Relaxed structures from a DFT study of these cases:
- an O vacancy with added N near the interface of amorphous Al2O3 on amorphous InGaZn4O7
- an O vacancy near the interface of amorphous Al2O3 on amorphous InGaZn4O7

They can include metastable forms and reference structures, such as a clean host or a free molecule. Learned potentials proposed many of the starting structures, and made any amorphous part.

A periodic cell (Al52Ga11In11NO154Zn44, net moment 1 μB), relaxed in HSE06:
273
Lattice="11 0 0 0 11 0 0 0 25.5228" pbc="T T T"
Zn 0.562 1.325 0.215
Zn 3.411 4.277 0.199
Zn 2.375 6.84 0.191
O 5.4 3.944 0.285
O 8.588 7.748 0.252
Zn 5.09 8.624 0.309
Al 10.674 4.577 0.36
Ga 6.63 0.469 0.489
Zn 10.566 7.888 0.469
O 6.97 9.695 0.564
O 3.205 8.777 0.741
In 7.556 5.79 0.915
O 5.974 7.155 1.369
Zn 8.61 2.212 1.499
O 2.931 5.608 1.496
O 3.911 1.853 1.667
O 10.434 1.534 1.878
O 6.826 1.321 2.106
O 0.773 7.627 2.15
In 7.738 8.481 2.128
O 7.759 3.891 2.172
O 10.811 4.505 2.165
In 5.68 3.152 2.322
Zn 4.437 6.514 2.392
Zn 1.293 5.763 2.59
Zn 2.338 8.872 2.565
O 8.485 6.579 2.712
Zn 10.745 10.881 2.856
Ga 3.031 0.947 3.038
O 9.507 9.377 2.983
O 1.685 10.661 2.999
Zn 0.333 2.806 3.168
O 4.868 4.874 3.332
Zn 10.468 7.737 3.633
O 3.768 7.91 3.618
In 8.938 4.788 3.714
O 6.923 9.575 3.656
O 4.384 0.011 3.838
O 2.176 2.449 3.796
Zn 6.293 0.611 3.863
O 5.51 2.515 4.393
Zn 5.237 8.953 4.447
O 1.937 5.473 4.46
Ga 8.621 10.011 4.617
O 10.221 3.37 4.74
In 3.41 3.873 4.658
O 10.266 0.15 4.829
Zn 5.751 5.718 4.858
O 0.898 8.368 4.931
O 9.949 6.282 5.055
Zn 2.59 7.323 5.09
O 7.564 5 5.339
O 7.654 0.424 5.365
Zn 0.956 10.296 5.351
O 6.339 7.369 5.583
Zn 4.255 0.508 5.714
In 0.391 4.835 5.767
O 8.926 8.612 5.769
Zn 9.425 1.563 5.945
Ga 8.113 6.859 5.918
O 4.63 4.636 6.101
O 2.415 0.243 6.223
In 6.432 3.218 6.205
O 5.049 9.753 6.209
O 1.823 3.598 6.689
In 10.713 7.923 6.667
O 3.252 7.73 6.857
Zn 6.609 10.808 6.919
O 5.366 1.46 7.038
Zn 1.527 1.679 7.051
O 8.178 2.447 7.159
Zn 5.343 8.14 7.243
Zn 2.816 9.598 7.441
O 0.568 6.156 7.453
O 0.737 9.504 7.463
O 10.709 1.488 7.611
O 8.759 6.935 7.739
Zn 4.683 5.121 7.984
O 6.245 4.04 8.213
Zn 2.341 6.793 8.247
O 6.75 9.629 8.442
Ga 1.973 3.847 8.547
O 5.605 6.756 8.549
Zn 4.234 1.194 8.594
Zn 9.699 2.865 8.557
Zn 0.045 10.848 8.659
Zn 6.994 2.366 8.816
O 2.561 2.133 8.913
Zn 7.301 5.627 8.858
O 3.841 10.312 8.942
Zn 10.248 5.721 8.985
O 3.119 5.131 9.136
In 8.321 8.525 9.163
O 8.786 4.474 9.348
O 0.397 4.014 9.436
O 9.508 10.136 9.696
O 5.688 1.404 9.946
O 2.349 7.757 9.858
O 8.562 2.049 10.086
Zn 5.696 10.244 10.093
O 10.451 7.138 10.281
O 1.174 10.973 10.265
O 7.538 7.093 10.425
Zn 5.527 7.282 10.409
In 2.848 9.619 10.703
Ga 8.569 0.379 10.827
In 2.149 1.694 10.99
Ga 8.425 3.681 11.118
Ga 1.092 7.273 11.071
Zn 3.475 5.104 11.246
O 4.761 8.847 11.249
Ga 5.409 2.474 11.403
O 6.606 3.897 11.359
Zn 0.411 4.404 11.399
Zn 10.786 9.982 11.409
O 7.188 10.37 11.353
O 3.709 3.182 11.51
Zn 8.985 6.962 11.741
O 3.48 0.318 11.831
O 9.601 4.936 11.846
O 4.947 6.147 11.952
O 1.201 8.822 12.049
O 1.71 5.778 12.051
O 9.792 0.438 12.176
O 0.736 2.661 12.16
O 9.41 8.663 12.651
Zn 6.472 5.303 12.781
O 8.458 2.638 12.891
Zn 4.733 7.854 12.986
Zn 7.75 9.591 13.025
O 5.635 1.627 13.135
Ga 10.191 1.987 13.131
Al 4.12 0.538 13.427
O 8.004 6.246 13.608
Zn 0.024 8.59 13.695
Zn 9.669 5.289 13.799
O 3.008 7.546 13.88
Al 2.007 6.083 14.021
Ga 7.116 2.421 14.119
Zn 1.577 2.693 14.143
Zn 4.315 3.259 14.079
O 6.346 8.332 14.101
O 2.739 4.445 14.215
O 0.219 6.678 14.217
O 3.197 1.669 14.296
O 6.187 4.068 14.332
O 4.228 9.99 14.344
O 0.206 1.245 14.414
O 10.537 3.728 14.375
O 7.221 10.639 14.609
O 1.24 9.629 14.848
Al 7.574 7.324 14.967
Al 2.857 8.925 14.953
Al 5.795 9.769 15.248
Al 0.368 0.005 15.558
O 7.794 1.886 15.769
O 9.043 7.836 15.841
Al 8.127 0.182 15.987
Al 5.893 4.775 16.05
O 4.357 5.713 15.989
O 1.818 6.018 15.962
Al 0.184 6.717 16.041
O 9.716 10.426 15.961
Al 10.764 3.775 16.092
Al 2.964 4.463 16.12
O 1.502 3.269 16.232
O 4.6 3.257 16.163
O 6.844 6.366 16.228
O 5.343 0.172 16.545
O 10.094 5.42 16.545
O 3.178 8.415 16.598
O 6.353 8.896 16.688
O 7.387 4.148 16.96
Al 9.734 8.97 16.969
O 0.911 0.544 17.055
Al 4.851 1.79 17.113
O 0.328 8.184 17.07
O 9.858 2.861 17.216
Al 3.523 6.515 17.392
Al 1.631 2.005 17.496
Al 7.966 2.543 17.524
Al 8.529 5.38 17.489
O 7.735 -0.001 17.727
Al 6.434 7.463 17.787
Al 1.913 8.651 17.841
O 3.287 1.522 17.916
O 3.069 4.76 17.892
Al 6.078 10.245 17.964
O 6.173 2.336 18.219
O 5.036 6.567 18.421
O 7.787 6.593 18.552
O 2.425 7.197 18.622
O 9.486 9.435 18.667
O 2.192 10.042 18.842
O 1.108 2.958 18.878
O 9.181 4.567 19.029
O 8.802 1.897 19.069
Al 10.213 3.071 19.068
O 6.011 8.823 19.067
Al 8.933 0.139 19.24
Al 3.308 0.344 19.241
O 5.066 0.111 19.302
Al 2.518 4.188 19.425
Al 5.722 3.1 19.732
O 3.922 3.121 20.028
O 6.47 4.689 20.05
O 1.186 5.273 20.081
Al 8.223 5.596 20.105
Al 5.227 5.944 20.062
Al 10.008 8.506 20.057
O 0.735 8.411 20.159
O 10.644 0.239 20.288
Al 2.072 6.946 20.334
O 9.351 6.983 20.428
Al 1.167 10.151 20.433
Al 5.062 8.66 20.55
O 3.617 5.6 20.627
O 7.742 10.834 20.558
O 2.431 0.435 20.789
Al 6.081 0.366 20.83
O 10.563 3.017 20.888
O 3.344 8.342 20.955
O 5.815 2.061 21.144
O 5.899 7.18 21.169
Al 0.652 4.284 21.406
O 9.476 9.156 21.639
O 5.309 9.999 21.644
Al 10.702 1.448 21.675
Al 4.067 2.66 21.81
O 2.319 3.674 22.015
O 8.498 5.454 21.95
O 1.909 6.638 22.128
Al 9.091 7.24 22.157
Al 8.4 10.503 22.224
O 0.94 10.069 22.367
O 9.196 1.147 22.537
Al 3.322 5.345 22.5
Al 2.308 0.34 22.594
Al 3.006 8.073 22.724
O 3.917 1.153 22.782
O 4.646 4.062 22.785
O 1.015 1.638 22.927
O 6.833 0.307 23.02
O 0.193 4.681 23.03
Al 5.996 7.198 23.03
O 7.717 7.731 23.108
O 4.253 6.845 23.16
O 10.491 7.447 23.216
Al 10.619 9.265 23.363
Al 5.061 10.588 23.355
O 7.268 3.286 23.528
Al 8.113 4.85 23.493
O 3.274 9.831 23.473
Al 7.872 1.643 23.589
Al 0.853 6.3 23.615
Al 1.53 3.372 23.75
O 8.951 9.897 23.873
O 6.555 5.682 23.98
O 5.82 8.835 24.039
Al 5.762 4.097 24.099
O 2.412 5.147 24.139
O 1.944 7.864 24.181
Al 7.728 8.822 24.566
O 2.939 2.725 24.74
Al 2.114 9.533 24.982
O 5.035 0.413 25.067
O 0.292 9.498 25.067
O 0.41 3.155 25.207
N 8.962 4.84 25.16
O 8.04 1.435 25.31
O 0.347 6.128 25.409
O 2.158 0.281 25.472
Al 3.579 1.332 25.518

A periodic cell (Al52Ga11In11NO154Zn44, charge -1), relaxed in HSE06:
273
Lattice="11 0 0 0 11 0 0 0 25.5228" pbc="T T T"
Zn 0.614 1.392 0.218
Zn 3.405 4.267 0.189
Zn 2.362 6.868 0.23
O 8.601 7.771 0.243
O 5.377 3.904 0.259
Al 10.673 4.618 0.34
Zn 5.113 8.642 0.338
Ga 6.638 0.502 0.535
Zn 10.577 7.891 0.453
O 6.979 9.718 0.568
O 3.219 8.81 0.747
Zn 8.635 2.8 0.924
In 7.669 5.816 0.882
O 6.027 7.164 1.392
O 2.953 5.613 1.492
O 3.826 1.891 1.644
O 10.429 1.639 1.774
O 6.697 1.369 2.109
O 0.798 7.643 2.139
In 7.735 8.5 2.128
O 10.818 4.558 2.172
In 5.662 3.187 2.322
O 7.664 4 2.253
Zn 4.463 6.526 2.381
Zn 1.314 5.769 2.593
Zn 2.329 8.902 2.553
Zn 10.599 -0.001 2.738
O 8.625 6.657 2.725
Ga 2.992 0.987 3.022
O 9.494 9.42 2.969
O 1.615 10.696 3.003
Zn 0.289 2.835 3.124
O 4.842 4.897 3.351
Zn 10.425 7.726 3.568
O 3.762 7.929 3.603
In 8.925 4.813 3.727
O 6.91 9.594 3.654
O 4.322 0.024 3.834
Zn 6.251 0.627 3.838
O 2.13 2.461 3.819
O 5.409 2.537 4.423
Zn 5.234 8.959 4.44
O 1.936 5.489 4.474
Ga 8.614 10.045 4.61
O 10.208 3.398 4.745
In 3.409 3.865 4.66
O 10.244 0.202 4.779
Zn 5.735 5.733 4.868
O 0.894 8.416 4.895
Zn 1.029 10.377 5.025
O 9.939 6.32 5.099
Zn 2.582 7.337 5.075
O 7.623 0.452 5.35
O 7.549 5.024 5.354
O 6.329 7.391 5.579
Zn 4.21 0.505 5.716
In 0.384 4.85 5.766
O 8.907 8.661 5.798
Zn 9.398 1.592 5.917
Ga 8.107 6.886 5.925
O 4.607 4.665 6.117
O 2.346 0.203 6.201
In 6.392 3.231 6.207
O 5.038 9.765 6.197
In 10.733 7.971 6.615
O 1.793 3.579 6.691
O 3.228 7.728 6.855
Zn 6.589 10.823 6.902
O 5.329 1.464 7.041
Zn 1.475 1.659 7.018
O 8.151 2.461 7.153
Zn 5.288 8.147 7.229
O 0.548 6.173 7.449
Zn 2.727 9.592 7.443
O 10.671 1.464 7.615
O 0.745 9.368 7.674
O 8.707 6.93 7.752
Zn 4.662 5.142 7.994
O 6.224 4.051 8.225
Zn 2.296 6.816 8.259
Ga 1.958 3.83 8.541
O 5.591 6.779 8.547
O 6.737 9.679 8.453
Zn 4.207 1.176 8.593
Zn 9.677 2.864 8.55
Zn 0.025 10.834 8.666
Zn 6.97 2.368 8.81
Zn 7.296 5.641 8.832
O 2.534 2.114 8.911
O 3.812 10.295 8.928
Zn 10.239 5.733 8.966
O 3.094 5.121 9.135
In 8.293 8.537 9.13
O 8.776 4.48 9.349
O 0.38 4.006 9.431
O 9.48 10.131 9.716
O 5.665 1.405 9.945
O 2.415 7.695 9.92
O 8.542 2.05 10.087
Zn 5.688 10.255 10.104
O 10.471 7.104 10.306
O 1.16 10.968 10.282
O 7.533 7.114 10.425
Zn 5.518 7.29 10.408
In 2.837 9.611 10.694
Ga 8.554 0.382 10.838
In 2.139 1.688 10.99
Ga 8.413 3.683 11.111
Ga 1.106 7.253 11.093
Zn 3.469 5.106 11.23
O 4.762 8.858 11.257
Ga 5.395 2.47 11.407
O 6.598 3.889 11.376
Zn 0.396 4.4 11.388
Zn 10.768 9.963 11.404
O 7.159 10.408 11.39
O 3.697 3.179 11.509
Zn 8.986 6.962 11.728
O 3.475 0.312 11.831
O 9.588 4.926 11.853
O 4.944 6.144 11.951
O 1.706 5.753 12.075
O 1.193 8.815 12.053
O 9.789 0.432 12.178
O 0.729 2.66 12.166
O 9.404 8.658 12.658
Zn 6.466 5.3 12.79
O 8.46 2.633 12.901
Zn 4.73 7.852 12.984
Zn 7.74 9.581 13.028
O 5.626 1.63 13.147
Ga 10.189 1.978 13.131
Al 4.114 0.528 13.428
O 7.999 6.24 13.617
Zn 0.021 8.586 13.699
Zn 9.663 5.282 13.801
O 3.005 7.534 13.883
Al 2.006 6.065 14.024
Ga 7.119 2.413 14.126
Zn 1.574 2.691 14.145
Zn 4.32 3.241 14.098
O 6.342 8.323 14.108
O 2.748 4.429 14.226
O 0.216 6.675 14.224
O 3.189 1.654 14.303
O 6.195 4.062 14.347
O 4.23 9.982 14.349
O 0.197 1.245 14.425
O 10.548 3.738 14.392
O 7.221 10.629 14.619
O 1.245 9.628 14.848
Al 7.571 7.316 14.979
Al 2.858 8.915 14.953
Al 5.796 9.758 15.261
Al 0.372 0.001 15.564
O 7.803 1.874 15.776
O 9.044 7.827 15.849
Al 8.132 0.167 15.993
O 4.359 5.695 15.998
O 1.815 5.998 15.96
Al 0.189 6.708 16.046
O 9.724 10.414 15.97
Al 10.779 3.775 16.108
Al 2.966 4.452 16.13
Al 5.904 4.767 16.063
O 4.61 3.24 16.174
O 1.512 3.255 16.245
O 6.832 6.362 16.235
O 5.352 0.154 16.557
O 10.111 5.416 16.581
O 3.186 8.405 16.595
O 6.362 8.881 16.697
O 7.405 4.145 16.976
Al 9.738 8.956 16.98
O 0.914 0.541 17.06
Al 4.861 1.773 17.125
O 0.337 8.178 17.068
O 9.864 2.866 17.229
Al 3.541 6.495 17.408
Al 1.645 1.995 17.513
Al 7.979 2.53 17.528
Al 8.56 5.35 17.539
O 7.75 10.974 17.731
Al 6.455 7.441 17.797
Al 1.923 8.638 17.839
O 3.299 1.5 17.926
O 3.072 4.746 17.901
Al 6.092 10.226 17.98
O 6.191 2.319 18.217
O 5.056 6.54 18.428
O 7.806 6.571 18.575
O 2.437 7.186 18.62
O 9.493 9.4 18.683
O 2.198 10.026 18.842
O 1.12 2.946 18.892
O 8.813 1.874 19.067
Al 10.227 3.049 19.084
O 9.193 4.544 19.073
O 6.028 8.796 19.072
Al 8.947 0.116 19.247
O 5.082 0.09 19.316
Al 3.324 0.319 19.252
Al 2.542 4.187 19.452
Al 5.748 3.072 19.738
O 3.952 3.108 20.024
O 6.496 4.661 20.066
O 1.19 5.272 20.081
Al 5.248 5.914 20.069
Al 10.008 8.466 20.08
Al 8.228 5.556 20.168
O 0.74 8.393 20.16
O 10.652 0.236 20.281
Al 2.081 6.942 20.334
Al 1.165 10.141 20.434
O 9.344 6.948 20.478
O 7.751 10.795 20.549
O 3.626 5.582 20.609
Al 5.087 8.621 20.556
O 2.431 0.423 20.784
Al 6.095 0.333 20.868
O 10.57 3.007 20.898
O 3.365 8.315 20.945
O 5.839 2.038 21.142
O 5.931 7.141 21.172
Al 0.658 4.28 21.407
O 9.511 9.151 21.647
O 5.308 9.956 21.648
Al 10.709 1.438 21.682
Al 4.096 2.655 21.811
O 2.334 3.673 21.988
O 8.527 5.409 22.046
O 1.934 6.638 22.125
Al 9.106 7.178 22.213
Al 8.418 10.474 22.215
O 0.948 10.073 22.363
O 9.188 1.134 22.514
Al 3.343 5.341 22.49
Al 2.318 0.343 22.593
Al 3.042 8.061 22.724
O 3.939 1.134 22.751
O 4.671 4.079 22.754
O 1.024 1.643 22.922
O 6.827 0.269 22.965
O 0.212 4.688 23.028
Al 6.036 7.165 23.049
O 4.29 6.829 23.147
O 7.728 7.76 23.099
O 10.52 7.442 23.228
O 7.221 3.248 23.448
Al 10.628 9.263 23.357
Al 5.067 10.56 23.362
Al 7.831 1.623 23.535
O 3.289 9.823 23.459
Al 8.199 4.738 23.616
Al 0.893 6.3 23.622
Al 1.573 3.392 23.742
O 8.965 9.904 23.873
O 6.622 5.668 24.027
Al 5.775 4.099 24.088
O 2.438 5.147 24.117
O 5.828 8.818 24.057
O 1.99 7.859 24.181
Al 7.73 8.844 24.57
O 3.007 2.723 24.662
Al 2.13 9.538 24.967
O 5.05 0.405 25.061
O 0.314 9.484 25.053
O 0.538 3.231 25.233
O 8.008 1.418 25.255
N 8.93 4.534 25.304
O 2.169 0.295 25.421
O 0.39 6.155 25.407
Al 3.598 1.341 25.492

A periodic cell (Al52Ga11In11NO154Zn44, charge -1), relaxed in HSE06:
273
Lattice="11 0 0 0 11 0 0 0 25.5228" pbc="T T T"
Al 3.641 1.349 0.007
Zn 3.58 4.374 0.035
O 5.526 3.873 0.144
Zn 0.618 1.381 0.236
O 8.581 7.768 0.175
Al 10.743 4.591 0.375
Zn 2.255 6.978 0.357
Zn 10.541 7.901 0.428
Zn 5.122 8.647 0.378
Ga 6.658 0.511 0.534
In 7.612 5.82 0.607
O 7.009 9.731 0.57
O 3.225 8.851 0.756
Zn 8.597 2.853 0.856
O 3.028 5.619 1.411
O 6.061 7.189 1.417
O 3.885 1.902 1.669
O 10.468 1.634 1.778
O 6.751 1.391 2.101
O 0.906 7.619 2.088
In 7.769 8.457 2.111
O 7.67 4.082 2.169
O 10.926 4.527 2.173
In 5.702 3.211 2.277
Zn 4.495 6.527 2.367
Zn 1.418 5.727 2.598
Zn 2.378 8.926 2.588
O 8.795 6.69 2.668
Zn 10.632 10.993 2.73
O 9.537 9.417 2.938
Ga 3.036 0.991 3.037
O 1.654 10.708 3.013
Zn 0.316 2.805 3.146
O 4.853 4.89 3.329
Zn 10.468 7.7 3.495
O 3.804 7.925 3.605
O 6.955 9.583 3.631
In 8.947 4.843 3.655
O 4.367 0.022 3.835
Zn 6.29 0.643 3.827
O 2.163 2.449 3.84
O 5.458 2.549 4.404
Zn 5.293 8.947 4.434
O 1.978 5.476 4.479
Ga 8.645 10.028 4.587
O 10.208 3.406 4.715
In 3.454 3.848 4.655
O 10.27 0.193 4.772
Zn 5.761 5.725 4.842
O 0.925 8.404 4.845
Zn 1.049 10.37 5.029
O 9.97 6.314 5.112
Zn 2.616 7.329 5.069
O 7.653 0.439 5.339
O 7.578 5.024 5.303
O 6.353 7.379 5.566
Zn 4.239 0.483 5.72
In 0.397 4.836 5.753
O 8.924 8.655 5.796
Zn 9.412 1.579 5.907
Ga 8.135 6.872 5.911
O 4.639 4.665 6.108
O 2.373 0.197 6.201
In 6.427 3.231 6.191
O 5.076 9.751 6.192
In 10.762 7.953 6.567
O 1.8 3.572 6.694
O 3.24 7.726 6.853
Zn 6.623 10.814 6.895
O 5.355 1.459 7.035
Zn 1.493 1.651 7.016
O 8.172 2.456 7.147
Zn 5.302 8.131 7.218
O 0.567 6.167 7.444
Zn 2.737 9.586 7.445
O 10.686 1.458 7.611
O 0.75 9.367 7.633
O 8.705 6.908 7.747
Zn 4.681 5.133 7.988
O 6.249 4.049 8.211
Zn 2.308 6.808 8.256
Zn 9.691 2.856 8.549
Ga 1.969 3.827 8.541
O 5.6 6.775 8.545
O 6.762 9.688 8.458
Zn 4.223 1.171 8.584
Zn 0.033 10.819 8.653
Zn 6.979 2.36 8.8
Zn 7.315 5.638 8.823
O 2.551 2.112 8.914
O 3.824 10.29 8.924
Zn 10.255 5.729 8.957
O 3.112 5.115 9.131
In 8.311 8.524 9.112
O 0.396 4.003 9.439
O 8.793 4.473 9.352
O 9.494 10.119 9.715
O 5.673 1.407 9.943
O 2.416 7.694 9.915
O 8.55 2.043 10.085
Zn 5.702 10.251 10.1
O 10.48 7.097 10.306
O 1.168 10.961 10.273
O 7.544 7.113 10.42
Zn 5.532 7.287 10.406
In 2.846 9.608 10.69
Ga 8.561 0.372 10.831
In 2.14 1.686 10.989
Ga 8.42 3.68 11.107
Ga 1.114 7.248 11.095
Zn 3.475 5.106 11.226
O 4.769 8.854 11.255
Ga 5.4 2.468 11.405
O 6.605 3.885 11.379
Zn 0.4 4.399 11.395
Zn 10.778 9.954 11.399
O 7.163 10.412 11.397
O 3.702 3.18 11.52
Zn 8.992 6.959 11.726
O 3.478 0.31 11.828
O 9.591 4.924 11.861
O 4.95 6.143 11.952
O 1.713 5.751 12.083
O 1.2 8.809 12.056
O 9.795 0.42 12.174
O 0.726 2.653 12.169
O 9.407 8.65 12.666
Zn 6.47 5.296 12.791
O 8.464 2.629 12.905
Zn 4.731 7.852 12.983
Zn 7.745 9.581 13.033
O 5.622 1.631 13.149
Ga 10.188 1.963 13.126
Al 4.11 0.53 13.428
O 7.997 6.236 13.626
Zn 0.025 8.58 13.704
Zn 9.662 5.283 13.809
O 3.011 7.53 13.894
Al 2.013 6.063 14.043
Ga 7.116 2.414 14.125
Zn 4.307 3.243 14.087
O 6.341 8.329 14.11
Zn 1.559 2.694 14.158
O 2.732 4.423 14.249
O 0.23 6.672 14.249
O 3.176 1.653 14.295
O 0.181 1.252 14.441
O 10.553 3.75 14.412
O 6.187 4.06 14.351
O 4.227 9.985 14.35
O 7.214 10.637 14.621
O 1.244 9.635 14.849
Al 7.561 7.314 14.984
Al 2.857 8.919 14.955
Al 5.793 9.76 15.263
Al 0.368 0.002 15.572
O 7.802 1.882 15.778
O 9.029 7.824 15.856
Al 8.127 0.173 15.994
O 4.342 5.675 16.02
O 1.827 5.998 16
O 9.716 10.416 15.97
Al 10.772 3.781 16.128
Al 5.897 4.77 16.065
Al 0.199 6.705 16.068
O 4.592 3.231 16.169
Al 2.966 4.423 16.158
O 6.795 6.373 16.232
O 1.499 3.249 16.274
O 5.333 0.154 16.567
O 10.113 5.423 16.612
O 3.179 8.409 16.597
O 6.365 8.893 16.703
O 7.404 4.157 16.982
Al 9.728 8.957 16.976
O 0.905 0.541 17.073
Al 4.843 1.772 17.123
O 0.331 8.188 17.068
O 9.85 2.884 17.255
Al 3.504 6.475 17.413
Al 1.624 1.994 17.547
Al 7.968 2.535 17.529
Al 8.56 5.354 17.566
O 7.739 10.994 17.733
Al 6.419 7.444 17.795
Al 1.921 8.643 17.838
O 3.29 1.518 17.949
O 3.064 4.714 17.941
Al 6.084 10.235 17.987
O 6.176 2.332 18.205
O 5.02 6.545 18.435
O 7.778 6.584 18.573
O 2.409 7.18 18.62
O 9.483 9.416 18.674
O 2.217 10.027 18.839
O 1.095 2.933 18.935
O 8.793 1.887 19.085
Al 10.201 3.064 19.113
O 9.168 4.564 19.115
O 5.979 8.804 19.071
Al 8.942 0.127 19.242
O 5.094 0.119 19.333
Al 3.334 0.324 19.259
Al 2.514 4.181 19.505
Al 5.748 3.082 19.723
O 3.954 3.098 20.098
O 6.457 4.678 20.057
O 1.13 5.285 20.072
Al 5.195 5.915 20.075
O 0.726 8.402 20.138
Al 9.998 8.49 20.073
Al 8.18 5.606 20.178
O 10.672 0.247 20.258
Al 2.024 6.948 20.33
Al 1.175 10.137 20.423
O 9.316 6.988 20.477
O 7.757 10.78 20.546
O 3.569 5.571 20.619
Al 5.04 8.619 20.558
O 2.439 0.411 20.784
Al 6.111 0.321 20.89
O 10.532 3.02 20.943
O 3.309 8.319 20.953
O 5.913 2.052 21.138
O 5.869 7.14 21.173
Al 0.569 4.352 21.43
O 9.537 9.179 21.647
Al 10.746 1.42 21.669
O 5.291 9.95 21.653
Al 4.267 2.625 21.842
O 2.2 3.76 22.019
O 8.412 5.513 22.052
O 1.837 6.636 22.127
Al 9.039 7.258 22.21
Al 8.417 10.465 22.215
O 0.949 10.073 22.355
O 9.224 1.117 22.503
Al 3.297 5.335 22.493
Al 2.35 0.321 22.579
O 3.976 1.125 22.736
Al 2.978 8.064 22.728
O 4.72 4.089 22.78
O 6.827 0.293 22.933
O 1.073 1.625 22.917
O 10.812 4.798 22.975
O 7.644 7.926 23.004
O 4.217 6.835 23.124
Al 5.979 7.217 23.069
O 7.501 3.353 23.324
O 10.451 7.482 23.27
Al 8.958 4.53 23.4
Al 10.623 9.297 23.37
Al 5.067 10.543 23.38
Al 7.855 1.648 23.487
O 3.263 9.835 23.46
Al 0.836 6.34 23.651
Al 1.686 3.276 23.758
O 8.969 9.94 23.885
Al 6.036 4.217 23.981
O 2.312 5.097 24.068
O 5.767 8.86 24.083
O 6.506 5.883 24.177
O 1.957 7.863 24.205
Al 7.707 8.887 24.551
O 3.099 2.73 24.675
Al 2.133 9.567 24.982
O 5.064 0.399 25.068
O 0.544 3.206 25.147
O 0.314 9.52 25.069
O 7.976 1.458 25.21
N 9.033 4.511 25.263
O 2.196 0.324 25.439
O 0.37 6.162 25.417
